Relaxed structures from a DFT study of these cases:
- the etch step (*Si)2(*SiF)CF + F2(g) → (*Si)2CF2 + *SiF2 (F2 breaking the C-Si dimer bond; C in place of the reacting Si atom) on Si(100)-(2×1), with one F on each dimer atom
- the etch step F2(g) → F (on a further Si) + F (on a further Si and its neighbour Si), with the surface's Si-Si parted (the first reaction of F2 near the C-Si dimer bond of (*Si)2(*SiF)CF; C in place of the reacting Si atom) on Si(100)-(2×1), with one F on each dimer atom

They can include metastable forms, forms that only their symmetry keeps from distorting, and reference structures, such as a clean host or a free molecule. Many lattices were held, and may come from another functional. Learned potentials proposed many of the starting structures, and made any amorphous part.

A slab (1 C, 10 F, 16 H and 55 Si atoms), relaxed in r2SCAN+rVV10 with the first 32 atoms held:
82
Lattice="10.8715 0 0 0 10.8715 0 0 0 27.5" pbc="T T F"
H 0.806 0.806 6.004
H 6.24 0.804 6
H 1.912 1.912 6.004
H 7.35 1.914 6
H 3.523 3.523 6.004
H 8.957 3.522 6
H 4.63 4.63 6.004
H 10.068 4.632 6
H 0.804 6.24 6
H 6.241 6.241 6.004
H 1.914 7.35 6
H 7.348 7.348 6.004
H 3.522 8.957 6
H 8.959 8.959 6.004
H 4.632 10.068 6
H 10.066 10.066 6.004
Si 0 0 6.927
Si 5.436 0 6.927
Si 2.718 2.718 6.927
Si 8.154 2.718 6.927
Si 0 5.436 6.927
Si 5.436 5.436 6.927
Si 2.718 8.154 6.927
Si 8.154 8.154 6.927
Si 4.077 1.359 8.286
Si 9.513 1.359 8.286
Si 1.359 4.077 8.286
Si 6.795 4.077 8.286
Si 4.077 6.795 8.286
Si 9.513 6.795 8.286
Si 1.359 9.513 8.286
Si 6.795 9.513 8.286
Si 8.137 0.016 9.645
Si 5.472 2.68 9.624
Si 10.836 2.746 9.642
Si 8.188 5.414 9.65
Si 2.692 5.461 9.634
Si 0.009 8.145 9.641
Si 5.408 8.19 9.642
Si 2.743 10.836 9.65
Si 1.334 1.343 10.899
Si 4.089 4.062 10.874
Si 6.81 6.823 10.901
Si 9.507 9.516 10.947
Si 6.798 1.349 11.072
Si 9.524 4.081 11.108
Si 1.347 6.808 11.054
Si 4.074 9.501 11.113
Si 2.717 2.698 12.172
Si 5.453 5.436 12.167
Si 0 0.006 12.268
Si 8.144 8.158 12.273
Si 5.436 0.018 12.492
Si 8.135 2.714 12.476
Si 0.051 5.448 12.492
Si 2.707 8.103 12.495
Si 9.605 1.349 13.743
Si 3.987 1.466 13.712
Si 1.638 4.111 13.691
Si 6.688 4.156 13.696
Si 4.043 6.512 13.692
Si 9.458 6.85 13.739
Si 1.304 9.569 13.741
Si 6.806 9.42 13.761
C 3.234 4.917 14.549
Si 4.659 3.497 14.736
Si 2.211 0.528 14.926
Si 0.592 2.323 14.914
Si 7.633 5.922 14.914
Si 5.84 7.543 14.914
Si 10.361 8.666 14.94
Si 8.654 10.381 14.942
F 2.881 5.271 15.873
F 4.814 3.374 16.324
F 2.593 0.147 16.436
F 0.179 2.715 16.412
F 8.02 5.503 16.413
F 5.453 7.927 16.426
F 10.746 8.281 16.448
F 8.296 10.776 16.454
F 5.442 0.917 16.63
F 5.438 10.378 16.63

A slab (1 C, 10 F, 16 H and 55 Si atoms), relaxed in r2SCAN+rVV10 with the first 32 atoms held:
82
Lattice="10.8715 0 0 0 10.8715 0 0 0 27.5" pbc="T T F"
H 0.806 0.806 6.004
H 6.24 0.804 6
H 1.912 1.912 6.004
H 7.35 1.914 6
H 3.523 3.523 6.004
H 8.957 3.522 6
H 4.63 4.63 6.004
H 10.068 4.632 6
H 0.804 6.24 6
H 6.241 6.241 6.004
H 1.914 7.35 6
H 7.348 7.348 6.004
H 3.522 8.957 6
H 8.959 8.959 6.004
H 4.632 10.068 6
H 10.066 10.066 6.004
Si 0 0 6.927
Si 5.436 0 6.927
Si 2.718 2.718 6.927
Si 8.154 2.718 6.927
Si 0 5.436 6.927
Si 5.436 5.436 6.927
Si 2.718 8.154 6.927
Si 8.154 8.154 6.927
Si 4.077 1.359 8.286
Si 9.513 1.359 8.286
Si 1.359 4.077 8.286
Si 6.795 4.077 8.286
Si 4.077 6.795 8.286
Si 9.513 6.795 8.286
Si 1.359 9.513 8.286
Si 6.795 9.513 8.286
Si 8.151 0.001 9.642
Si 5.478 2.674 9.614
Si 10.836 2.747 9.65
Si 2.686 5.463 9.624
Si 5.424 8.173 9.633
Si 2.743 10.841 9.644
Si 8.176 5.431 9.669
Si 10.864 8.154 9.652
Si 4.116 4.087 10.844
Si 1.345 1.347 10.911
Si 6.854 6.888 10.945
Si 1.331 6.792 11.045
Si 9.465 9.487 10.986
Si 6.802 1.333 11.051
Si 9.515 4.079 11.119
Si 4.066 9.478 11.075
Si 5.442 5.487 12.133
Si 2.738 2.762 12.16
Si 10.853 0.008 12.251
Si 8.026 8.295 12.42
Si 5.486 10.81 12.437
Si 8.128 2.679 12.48
Si 0.04 5.447 12.509
Si 2.686 8.108 12.463
Si 3.81 1.189 13.489
Si 6.695 4.205 13.629
Si 1.651 4.116 13.713
Si 4.047 6.575 13.67
Si 9.411 6.86 13.699
Si 1.216 9.49 13.704
Si 9.605 1.328 13.756
Si 6.575 9.647 14.198
C 3.195 5.023 14.578
Si 2.109 0.406 14.891
Si 0.596 2.297 14.913
F 4.435 2.261 14.92
Si 7.632 5.932 14.902
Si 10.309 8.613 14.95
Si 4.776 3.949 14.951
Si 5.826 7.523 14.991
Si 8.682 10.384 15.021
F 5.667 10.487 15.345
F 2.726 5.473 15.842
F 2.675 0.109 16.356
F 0.23 2.69 16.421
F 8.028 5.418 16.369
F 10.774 8.236 16.438
F 5.021 4.112 16.499
F 5.361 7.657 16.521
F 8.549 10.854 16.553

A slab (1 C, 10 F, 16 H and 55 Si atoms), relaxed in r2SCAN+rVV10 with the first 32 atoms held:
82
Lattice="10.8715 0 0 0 10.8715 0 0 0 27.5" pbc="T T F"
H 0.806 0.806 6.004
H 6.24 0.804 6
H 1.912 1.912 6.004
H 7.35 1.914 6
H 3.523 3.523 6.004
H 8.957 3.522 6
H 4.63 4.63 6.004
H 10.068 4.632 6
H 0.804 6.24 6
H 6.241 6.241 6.004
H 1.914 7.35 6
H 7.348 7.348 6.004
H 3.522 8.957 6
H 8.959 8.959 6.004
H 4.632 10.068 6
H 10.066 10.066 6.004
Si 0 0 6.927
Si 5.436 0 6.927
Si 2.718 2.718 6.927
Si 8.154 2.718 6.927
Si 0 5.436 6.927
Si 5.436 5.436 6.927
Si 2.718 8.154 6.927
Si 8.154 8.154 6.927
Si 4.077 1.359 8.286
Si 9.513 1.359 8.286
Si 1.359 4.077 8.286
Si 6.795 4.077 8.286
Si 4.077 6.795 8.286
Si 9.513 6.795 8.286
Si 1.359 9.513 8.286
Si 6.795 9.513 8.286
Si 8.137 0.016 9.645
Si 5.471 2.682 9.624
Si 10.837 2.745 9.642
Si 8.188 5.413 9.65
Si 2.692 5.461 9.635
Si 0.009 8.144 9.641
Si 5.408 8.19 9.642
Si 2.742 10.836 9.65
Si 1.334 1.344 10.899
Si 4.089 4.063 10.875
Si 6.809 6.822 10.899
Si 9.507 9.515 10.947
Si 6.799 1.351 11.071
Si 9.526 4.082 11.109
Si 1.348 6.808 11.057
Si 4.073 9.5 11.112
Si 2.718 2.698 12.173
Si 5.452 5.439 12.168
Si 0.001 0.004 12.267
Si 8.146 8.153 12.272
Si 5.436 0.018 12.487
Si 8.135 2.716 12.477
Si 0.052 5.447 12.496
Si 2.707 8.104 12.499
Si 9.605 1.347 13.74
Si 3.99 1.465 13.71
Si 1.642 4.11 13.694
Si 6.69 4.163 13.696
Si 4.045 6.513 13.698
Si 9.458 6.849 13.742
Si 1.305 9.573 13.744
Si 6.806 9.419 13.753
C 3.238 4.916 14.553
Si 4.666 3.495 14.738
Si 2.219 0.528 14.934
Si 0.59 2.323 14.913
Si 7.631 5.927 14.921
Si 5.838 7.551 14.923
Si 10.361 8.667 14.94
Si 8.65 10.38 14.937
F 2.887 5.264 15.879
F 4.834 3.364 16.32
F 2.642 0.119 16.425
F 0.125 2.742 16.391
F 8.014 5.503 16.419
F 5.449 7.958 16.423
F 10.744 8.285 16.45
F 8.27 10.769 16.446
F 2.304 2.719 17.742
F 3.39 2.273 18.508

A slab (1 C, 10 F, 16 H and 55 Si atoms), relaxed in r2SCAN+rVV10 with the first 32 atoms held:
82
Lattice="10.8715 0 0 0 10.8715 0 0 0 27.5" pbc="T T F"
H 0.806 0.806 6.004
H 6.24 0.804 6
H 1.912 1.912 6.004
H 7.35 1.914 6
H 3.523 3.523 6.004
H 8.957 3.522 6
H 4.63 4.63 6.004
H 10.068 4.632 6
H 0.804 6.24 6
H 6.241 6.241 6.004
H 1.914 7.35 6
H 7.348 7.348 6.004
H 3.522 8.957 6
H 8.959 8.959 6.004
H 4.632 10.068 6
H 10.066 10.066 6.004
Si 0 0 6.927
Si 5.436 0 6.927
Si 2.718 2.718 6.927
Si 8.154 2.718 6.927
Si 0 5.436 6.927
Si 5.436 5.436 6.927
Si 2.718 8.154 6.927
Si 8.154 8.154 6.927
Si 4.077 1.359 8.286
Si 9.513 1.359 8.286
Si 1.359 4.077 8.286
Si 6.795 4.077 8.286
Si 4.077 6.795 8.286
Si 9.513 6.795 8.286
Si 1.359 9.513 8.286
Si 6.795 9.513 8.286
Si 8.136 0.016 9.645
Si 5.471 2.682 9.625
Si 10.838 2.745 9.642
Si 8.189 5.413 9.65
Si 2.692 5.46 9.635
Si 0.009 8.143 9.641
Si 5.408 8.191 9.641
Si 2.742 10.837 9.65
Si 1.334 1.344 10.901
Si 4.088 4.061 10.876
Si 6.81 6.823 10.897
Si 9.506 9.515 10.946
Si 6.8 1.351 11.072
Si 9.527 4.081 11.109
Si 1.347 6.806 11.056
Si 4.072 9.5 11.111
Si 2.718 2.696 12.178
Si 5.451 5.442 12.165
Si 10.869 0.006 12.265
Si 8.147 8.152 12.271
Si 5.436 0.018 12.486
Si 8.139 2.715 12.478
Si 0.053 5.445 12.498
Si 2.706 8.102 12.496
Si 9.609 1.348 13.746
Si 3.991 1.463 13.716
Si 1.642 4.107 13.701
Si 6.693 4.165 13.688
Si 4.044 6.514 13.697
Si 9.457 6.848 13.744
Si 6.806 9.419 13.749
Si 1.301 9.571 13.734
C 3.24 4.915 14.553
Si 4.672 3.499 14.73
Si 2.22 0.516 14.931
Si 0.596 2.319 14.928
Si 7.627 5.927 14.921
Si 5.836 7.555 14.921
Si 10.359 8.669 14.938
Si 8.647 10.381 14.937
F 2.894 5.261 15.882
F 4.855 3.387 16.315
F 2.643 0.073 16.412
F 0.139 2.727 16.408
F 8.006 5.501 16.42
F 5.448 7.969 16.42
F 10.746 8.287 16.448
F 8.256 10.771 16.444
F 2.869 2.658 17.68
F 1.939 2.026 18.52

A slab (1 C, 10 F, 16 H and 55 Si atoms), relaxed in r2SCAN+rVV10 with the first 32 atoms held:
82
Lattice="10.8715 0 0 0 10.8715 0 0 0 27.5" pbc="T T F"
H 0.806 0.806 6.004
H 6.24 0.804 6
H 1.912 1.912 6.004
H 7.35 1.914 6
H 3.523 3.523 6.004
H 8.957 3.522 6
H 4.63 4.63 6.004
H 10.068 4.632 6
H 0.804 6.24 6
H 6.241 6.241 6.004
H 1.914 7.35 6
H 7.348 7.348 6.004
H 3.522 8.957 6
H 8.959 8.959 6.004
H 4.632 10.068 6
H 10.066 10.066 6.004
Si 0 0 6.927
Si 5.436 0 6.927
Si 2.718 2.718 6.927
Si 8.154 2.718 6.927
Si 0 5.436 6.927
Si 5.436 5.436 6.927
Si 2.718 8.154 6.927
Si 8.154 8.154 6.927
Si 4.077 1.359 8.286
Si 9.513 1.359 8.286
Si 1.359 4.077 8.286
Si 6.795 4.077 8.286
Si 4.077 6.795 8.286
Si 9.513 6.795 8.286
Si 1.359 9.513 8.286
Si 6.795 9.513 8.286
Si 8.137 0.016 9.645
Si 5.472 2.681 9.624
Si 10.836 2.745 9.642
Si 8.189 5.413 9.65
Si 2.693 5.461 9.635
Si 0.009 8.144 9.641
Si 5.409 8.19 9.642
Si 2.742 10.836 9.65
Si 1.334 1.343 10.899
Si 4.09 4.063 10.875
Si 6.81 6.822 10.899
Si 9.507 9.516 10.946
Si 6.8 1.352 11.072
Si 9.525 4.081 11.109
Si 1.347 6.807 11.056
Si 4.073 9.5 11.111
Si 2.718 2.698 12.172
Si 5.454 5.438 12.169
Si 0.001 0.004 12.267
Si 8.148 8.153 12.271
Si 5.437 0.018 12.485
Si 8.136 2.716 12.48
Si 0.052 5.446 12.496
Si 2.707 8.103 12.497
Si 9.608 1.346 13.742
Si 3.992 1.465 13.708
Si 1.642 4.109 13.695
Si 6.69 4.163 13.698
Si 4.044 6.514 13.696
Si 9.459 6.848 13.743
Si 1.305 9.571 13.742
Si 6.807 9.42 13.75
C 3.238 4.916 14.552
Si 4.665 3.495 14.739
Si 2.224 0.524 14.932
Si 0.594 2.32 14.916
Si 7.629 5.929 14.922
Si 5.837 7.556 14.92
Si 10.362 8.666 14.939
Si 8.651 10.378 14.937
F 2.886 5.265 15.878
F 4.827 3.362 16.321
F 2.654 0.109 16.419
F 0.139 2.734 16.399
F 8.011 5.509 16.421
F 5.447 7.968 16.419
F 10.745 8.287 16.45
F 8.271 10.766 16.446
F 2.284 2.659 17.792
F 3.404 2.239 18.523
